Relaxed structures from a DFT study of SiCl3 adsorbed on Mo(321)

They can include metastable forms and reference structures, such as a clean host or a free molecule. Learned potentials proposed many of the starting structures, and made any amorphous part.

A slab (Cl3Mo66Si), relaxed in rev-vdW-DF2 with the first 30 atoms held:
70
Lattice="9.9571 0 0 -1.9914 11.1768 0 0 0 25" pbc="T T F"
Mo 0 0 6
Mo 7.966 1.863 6
Mo 5.974 3.726 6
Mo 3.983 5.588 6
Mo 1.991 7.451 6
Mo 0 9.314 6
Mo 2.987 0.532 6.841
Mo 0.996 2.395 6.841
Mo 8.961 4.258 6.841
Mo 6.97 6.121 6.841
Mo 4.978 7.983 6.841
Mo 2.987 9.846 6.841
Mo 5.974 1.065 7.683
Mo 3.983 2.927 7.683
Mo 1.991 4.79 7.683
Mo 0 6.653 7.683
Mo 7.966 8.516 7.683
Mo 5.974 10.379 7.683
Mo 8.961 1.597 8.525
Mo 6.97 3.46 8.525
Mo 4.978 5.322 8.525
Mo 2.987 7.185 8.525
Mo 0.996 9.048 8.525
Mo -0.996 10.911 8.525
Mo 3.983 0.266 9.366
Mo 1.991 2.129 9.366
Mo 0 3.992 9.366
Mo 7.966 5.854 9.366
Mo 5.974 7.717 9.366
Mo 3.983 9.58 9.366
Mo 6.994 0.794 10.216
Mo 5.003 2.657 10.22
Mo 3.01 4.514 10.218
Mo 1.016 6.377 10.216
Mo -0.975 8.241 10.213
Mo 6.993 10.114 10.215
Mo 0.039 1.316 11.078
Mo 8.013 3.165 11.067
Mo 6.018 5.032 11.07
Mo 4.026 6.888 11.071
Mo 2.033 8.752 11.068
Mo 0.04 10.619 11.064
Mo 3.023 1.847 11.909
Mo 1.035 3.705 11.903
Mo -0.968 5.574 11.904
Mo 6.995 7.454 11.877
Mo 5.017 9.296 11.901
Mo 3.026 11.152 11.899
Mo 7.993 0.518 12.771
Mo 5.994 2.373 12.758
Mo 3.999 4.232 12.788
Mo 2.017 6.089 12.769
Mo 0.016 7.965 12.768
Mo 7.992 9.816 12.767
Mo 6.938 4.839 13.442
Mo 0.987 1.092 13.48
Mo 8.949 2.943 13.524
Mo 4.961 6.684 13.475
Mo 2.955 8.538 13.48
Mo 0.968 10.383 13.476
Mo 3.981 1.554 14.223
Mo 0.02 5.329 14.212
Mo 5.972 9.012 14.225
Mo 3.96 10.879 14.222
Mo 2.014 3.407 14.302
Mo 7.953 7.206 14.287
Cl 8.245 2.912 16.113
Cl -0.816 6.272 16.433
Cl 1.488 3.733 16.781
Si -0.602 4.091 17.593

A slab (Cl3Mo66Si), relaxed in rev-vdW-DF2 with the first 30 atoms held:
70
Lattice="9.9571 0 0 -1.9914 11.1768 0 0 0 25" pbc="T T F"
Mo 0 0 6
Mo 7.966 1.863 6
Mo 5.974 3.726 6
Mo 3.983 5.588 6
Mo 1.991 7.451 6
Mo 0 9.314 6
Mo 2.987 0.532 6.841
Mo 0.996 2.395 6.841
Mo 8.961 4.258 6.841
Mo 6.97 6.121 6.841
Mo 4.978 7.983 6.841
Mo 2.987 9.846 6.841
Mo 5.974 1.065 7.683
Mo 3.983 2.927 7.683
Mo 1.991 4.79 7.683
Mo 0 6.653 7.683
Mo 7.966 8.516 7.683
Mo 5.974 10.379 7.683
Mo 8.961 1.597 8.525
Mo 6.97 3.46 8.525
Mo 4.978 5.322 8.525
Mo 2.987 7.185 8.525
Mo 0.996 9.048 8.525
Mo -0.996 10.911 8.525
Mo 3.983 0.266 9.366
Mo 1.991 2.129 9.366
Mo 0 3.992 9.366
Mo 7.966 5.854 9.366
Mo 5.974 7.717 9.366
Mo 3.983 9.58 9.366
Mo 6.989 0.802 10.217
Mo 4.996 2.661 10.234
Mo 3.013 4.515 10.216
Mo 1.008 6.383 10.187
Mo -0.984 8.242 10.231
Mo 6.98 10.112 10.21
Mo 0.031 10.631 11.041
Mo 0.041 1.304 11.073
Mo 8.008 3.173 11.068
Mo 6.019 5.036 11.075
Mo 4.024 6.905 11.063
Mo 2.024 8.767 11.072
Mo 3.028 1.839 11.92
Mo 1.039 3.7 11.899
Mo -0.97 5.57 11.896
Mo 7.008 7.462 11.898
Mo 4.98 9.317 11.882
Mo 3.018 11.145 11.912
Mo 1.963 6.133 12.682
Mo -0.024 7.986 12.745
Mo 8 0.532 12.76
Mo 6.009 2.354 12.79
Mo 4.044 4.239 12.842
Mo 7.958 9.85 12.763
Mo 0.965 1.034 13.479
Mo 8.961 2.978 13.495
Mo 6.994 4.812 13.488
Mo 4.987 6.685 13.486
Mo 0.957 10.401 13.489
Mo 2.991 8.448 13.567
Mo 1.992 3.429 14.247
Mo 3.996 10.847 14.227
Mo 3.925 1.652 14.26
Mo 0.031 5.33 14.251
Mo 7.987 7.128 14.265
Mo 5.97 9.104 14.308
Si 3.057 5.754 14.911
Cl 2.196 9.672 15.666
Cl 7.2 8.302 16.281
Cl 3.075 6.044 17

A slab (Cl3Mo66Si), relaxed in rev-vdW-DF2 with the first 30 atoms held:
70
Lattice="9.9571 0 0 -1.9914 11.1768 0 0 0 25" pbc="T T F"
Mo 0 0 6
Mo 7.966 1.863 6
Mo 5.974 3.726 6
Mo 3.983 5.588 6
Mo 1.991 7.451 6
Mo 0 9.314 6
Mo 2.987 0.532 6.841
Mo 0.996 2.395 6.841
Mo 8.961 4.258 6.841
Mo 6.97 6.121 6.841
Mo 4.978 7.983 6.841
Mo 2.987 9.846 6.841
Mo 5.974 1.065 7.683
Mo 3.983 2.927 7.683
Mo 1.991 4.79 7.683
Mo 0 6.653 7.683
Mo 7.966 8.516 7.683
Mo 5.974 10.379 7.683
Mo 8.961 1.597 8.525
Mo 6.97 3.46 8.525
Mo 4.978 5.322 8.525
Mo 2.987 7.185 8.525
Mo 0.996 9.048 8.525
Mo -0.996 10.911 8.525
Mo 3.983 0.266 9.366
Mo 1.991 2.129 9.366
Mo 0 3.992 9.366
Mo 7.966 5.854 9.366
Mo 5.974 7.717 9.366
Mo 3.983 9.58 9.366
Mo 6.993 0.797 10.211
Mo 5.004 2.658 10.216
Mo 3.013 4.519 10.218
Mo 1.02 6.38 10.218
Mo -0.977 8.24 10.218
Mo 6.991 10.1 10.216
Mo 0.04 1.302 11.064
Mo 8.001 3.18 11.073
Mo 6.018 5.04 11.078
Mo 4.023 6.894 11.06
Mo 2.034 8.754 11.069
Mo 0.042 10.616 11.07
Mo 3.028 1.836 11.895
Mo 1.034 3.694 11.897
Mo -0.961 5.569 11.912
Mo 6.999 7.434 11.928
Mo 5.003 9.303 11.88
Mo 3.034 11.163 11.901
Mo 7.996 0.508 12.763
Mo 6.001 2.387 12.769
Mo 4.004 4.238 12.753
Mo 1.994 6.095 12.752
Mo 0.026 7.968 12.776
Mo 7.979 9.824 12.781
Mo 0.967 1.068 13.484
Mo 8.948 2.942 13.473
Mo 4.934 6.679 13.489
Mo 2.972 8.564 13.462
Mo 0.967 10.411 13.483
Mo 6.967 4.786 13.552
Mo 3.96 1.57 14.216
Mo 1.989 3.415 14.21
Mo 0.012 5.305 14.229
Mo 3.993 10.887 14.23
Mo 8.016 7.154 14.25
Mo 5.977 9.115 14.277
Cl 4.1 6.472 15.996
Cl 6.771 4.597 16.224
Cl 7.031 8.05 16.409
Si 5.751 6.15 17.424

A slab (Cl3Mo66Si), relaxed in rev-vdW-DF2 with the first 30 atoms held:
70
Lattice="9.9571 0 0 -1.9914 11.1768 0 0 0 25" pbc="T T F"
Mo 0 0 6
Mo 7.966 1.863 6
Mo 5.974 3.726 6
Mo 3.983 5.588 6
Mo 1.991 7.451 6
Mo 0 9.314 6
Mo 2.987 0.532 6.841
Mo 0.996 2.395 6.841
Mo 8.961 4.258 6.841
Mo 6.97 6.121 6.841
Mo 4.978 7.983 6.841
Mo 2.987 9.846 6.841
Mo 5.974 1.065 7.683
Mo 3.983 2.927 7.683
Mo 1.991 4.79 7.683
Mo 0 6.653 7.683
Mo 7.966 8.516 7.683
Mo 5.974 10.379 7.683
Mo 8.961 1.597 8.525
Mo 6.97 3.46 8.525
Mo 4.978 5.322 8.525
Mo 2.987 7.185 8.525
Mo 0.996 9.048 8.525
Mo -0.996 10.911 8.525
Mo 3.983 0.266 9.366
Mo 1.991 2.129 9.366
Mo 0 3.992 9.366
Mo 7.966 5.854 9.366
Mo 5.974 7.717 9.366
Mo 3.983 9.58 9.366
Mo 6.986 0.79 10.228
Mo 4.994 2.664 10.23
Mo 3.013 4.517 10.219
Mo 1.009 6.385 10.184
Mo -0.977 8.244 10.223
Mo 6.978 10.112 10.213
Mo 0.022 10.635 11.034
Mo 0.042 1.303 11.069
Mo 8.007 3.168 11.069
Mo 6.013 5.033 11.074
Mo 4.028 6.907 11.063
Mo 2.033 8.772 11.072
Mo 3.03 1.837 11.918
Mo 1.038 3.699 11.894
Mo -0.971 5.567 11.901
Mo 7.016 7.448 11.875
Mo 2.992 11.158 11.886
Mo 4.997 9.306 11.954
Mo 1.972 6.14 12.678
Mo -0.012 7.994 12.72
Mo 7.968 0.535 12.774
Mo 6.01 2.354 12.789
Mo 4.035 4.236 12.847
Mo 7.971 9.846 12.776
Mo 0.96 1.054 13.479
Mo 8.954 2.957 13.486
Mo 6.987 4.805 13.485
Mo 4.996 6.675 13.517
Mo 0.991 10.41 13.482
Mo 2.97 8.467 13.566
Mo 1.97 3.448 14.233
Mo 0.035 5.328 14.233
Mo 7.955 7.167 14.21
Mo 3.978 1.614 14.26
Mo 6.031 9.004 14.292
Mo 3.945 10.932 14.302
Si 3.065 5.778 14.911
Cl 2.003 9.52 15.641
Cl 5.369 10.251 16.259
Cl 2.94 5.984 17.005

A slab (Cl3Mo66Si), relaxed in rev-vdW-DF2 with the first 30 atoms held:
70
Lattice="9.9571 0 0 -1.9914 11.1768 0 0 0 25" pbc="T T F"
Mo 0 0 6
Mo 7.966 1.863 6
Mo 5.974 3.726 6
Mo 3.983 5.588 6
Mo 1.991 7.451 6
Mo 0 9.314 6
Mo 2.987 0.532 6.841
Mo 0.996 2.395 6.841
Mo 8.961 4.258 6.841
Mo 6.97 6.121 6.841
Mo 4.978 7.983 6.841
Mo 2.987 9.846 6.841
Mo 5.974 1.065 7.683
Mo 3.983 2.927 7.683
Mo 1.991 4.79 7.683
Mo 0 6.653 7.683
Mo 7.966 8.516 7.683
Mo 5.974 10.379 7.683
Mo 8.961 1.597 8.525
Mo 6.97 3.46 8.525
Mo 4.978 5.322 8.525
Mo 2.987 7.185 8.525
Mo 0.996 9.048 8.525
Mo -0.996 10.911 8.525
Mo 3.983 0.266 9.366
Mo 1.991 2.129 9.366
Mo 0 3.992 9.366
Mo 7.966 5.854 9.366
Mo 5.974 7.717 9.366
Mo 3.983 9.58 9.366
Mo 6.991 0.786 10.216
Mo 5.001 2.66 10.211
Mo 3.012 4.521 10.216
Mo 1.022 6.382 10.218
Mo -0.971 8.243 10.218
Mo 6.988 10.103 10.218
Mo 0.042 1.302 11.07
Mo 8.005 3.165 11.064
Mo 6.009 5.043 11.073
Mo 4.026 6.903 11.079
Mo 2.032 8.756 11.06
Mo 0.042 10.617 11.069
Mo 3.034 1.849 11.901
Mo 1.036 3.7 11.895
Mo -0.957 5.557 11.897
Mo 7.004 7.432 11.912
Mo 5.007 9.296 11.928
Mo 3.012 11.166 11.88
Mo 7.979 0.51 12.78
Mo 6.005 2.37 12.762
Mo 4.009 4.25 12.769
Mo 2.012 6.101 12.754
Mo 0.003 7.958 12.752
Mo 7.991 9.831 12.776
Mo 0.967 1.097 13.483
Mo 8.933 2.931 13.484
Mo 6.956 4.805 13.474
Mo 2.943 8.541 13.489
Mo 0.98 10.427 13.461
Mo 4.975 6.649 13.551
Mo 3.993 1.574 14.229
Mo 1.969 3.433 14.216
Mo -0.002 5.277 14.209
Mo 7.977 7.168 14.229
Mo 6.025 9.017 14.251
Mo 3.986 10.978 14.277
Cl 2.105 8.337 15.992
Cl 4.776 6.464 16.233
Cl 5.038 9.917 16.41
Si 3.754 8.019 17.425
